Relaxed structures: C2 BaTi2O5(10-1) on Pm-3m KZnF3(110)

1 cell of BaTi2O5(10-1) on 3 of KZnF3(110), with [010] along [001]; the film is strained by +3.0% and −1.5% in the plane and −0.8% along its normal. The learned potential PET-MAD placed the film on the substrate, for up to three pairs of terminations. DFT then relaxed up to 6 Å on each side of the interface, with the rest of the substrate held and the rest of the film rigid, and the same atoms of each slab alone.

The strained slab of C2 BaTi2O5(10-1) alone (15 Ba, 75 O and 30 Ti atoms), relaxed in r2SCAN+rVV10:
120
Lattice="4.0344 0 0 0 17.1165 0 0 0 35.84" pbc="T T F"
O 3.423 7.61 6.789
O 3.432 16.486 6.809
Ti 1.414 16.112 6.998
O 3.424 4.671 7.274
Ba 3.389 9.974 7.46
O 1.411 14.656 7.779
Ti 3.434 6.323 7.93
O 1.417 0.31 8.293
Ba 1.399 3.612 8.482
O 1.409 6.27 8.506
Ti 3.431 0.278 8.721
O 1.426 11.735 8.672
O 1.404 9.056 8.754
O 3.458 1.785 9.666
Ba 3.394 13.459 9.651
O 3.426 7.208 9.887
Ti 1.463 7.639 9.899
O 3.42 16.179 9.901
O 3.43 4.45 10.147
Ti 1.274 10.571 10.064
O 3.47 10.575 10.101
O 1.484 2.758 11.313
O 1.416 8.826 11.34
O 1.404 14.308 11.325
Ti 3.256 2.923 11.375
Ti 3.476 5.78 11.423
O 1.415 6.133 11.437
O 1.433 11.636 11.649
Ba 1.376 16.98 11.646
O 3.428 4.398 12.63
Ti 1.411 13.183 12.654
O 3.436 7.285 12.785
O 3.454 1.678 12.882
Ba 3.399 10.238 12.883
O 3.436 13.187 12.977
Ti 1.415 7.289 13.109
O 3.43 16.072 13.132
Ba 1.373 3.465 14.205
O 1.445 8.806 14.234
O 1.421 14.319 14.323
Ti 3.455 14.751 14.33
O 1.474 0.538 14.423
Ti 3.264 0.501 14.404
O 1.399 6.159 14.399
O 1.407 11.58 14.465
O 3.426 15.964 15.714
O 3.413 4.266 15.782
Ti 1.244 9.922 15.779
O 3.489 9.886 15.76
Ti 1.442 12.789 15.853
O 3.439 13.223 15.857
O 3.461 1.616 15.952
Ba 3.389 6.96 15.979
O 1.411 11.468 17.048
Ti 3.428 3.135 17.072
O 1.419 14.354 17.203
Ba 1.382 0.191 17.3
O 1.437 8.748 17.3
O 1.419 3.14 17.395
O 1.413 6.024 17.549
Ti 3.432 14.358 17.527
Ba 3.39 10.535 18.623
O 3.438 4.272 18.741
Ti 1.438 4.704 18.747
O 3.462 15.876 18.651
Ti 1.246 7.57 18.822
O 3.491 7.608 18.84
O 3.416 13.228 18.816
O 3.424 1.533 18.883
O 1.409 5.917 20.132
O 1.396 11.335 20.2
O 1.472 16.955 20.178
Ti 3.261 16.992 20.197
Ti 3.459 2.742 20.271
O 1.422 3.176 20.275
O 1.444 8.686 20.369
Ba 1.371 14.03 20.396
O 3.428 1.421 21.465
Ti 1.411 10.205 21.489
O 3.436 4.308 21.62
Ba 3.399 7.261 21.718
O 3.454 15.817 21.717
O 3.436 10.21 21.812
Ti 1.415 4.311 21.944
O 3.43 13.094 21.967
Ba 1.373 0.488 23.04
O 1.445 5.828 23.069
O 1.399 3.181 23.234
O 1.421 11.341 23.158
Ti 3.455 11.774 23.165
Ti 3.264 14.64 23.239
O 1.407 8.602 23.3
O 1.474 14.677 23.258
O 3.427 13.021 24.497
O 3.503 6.927 24.577
Ti 1.257 7.009 24.555
O 3.404 1.321 24.685
Ba 3.375 3.972 24.747
Ti 1.486 9.918 24.722
O 3.462 15.804 24.716
O 3.425 10.278 24.764
O 1.413 8.509 25.863
Ti 3.443 0.155 25.979
Ba 1.373 14.264 25.983
O 1.413 11.321 26.088
O 1.474 5.881 26.185
O 1.395 0.203 26.295
O 1.349 3.17 26.337
Ti 3.45 11.293 26.606
Ba 3.406 7.602 27.209
O 3.427 15.627 27.447
O 3.388 1.429 27.515
Ti 1.506 1.779 27.521
O 3.446 12.946 27.489
Ti 1.234 4.529 27.627
O 3.439 10.082 27.761
O 3.553 4.981 27.898
Ti 3.337 14.375 28.641
O 1.434 3.081 28.787
O 1.565 14.369 29.059
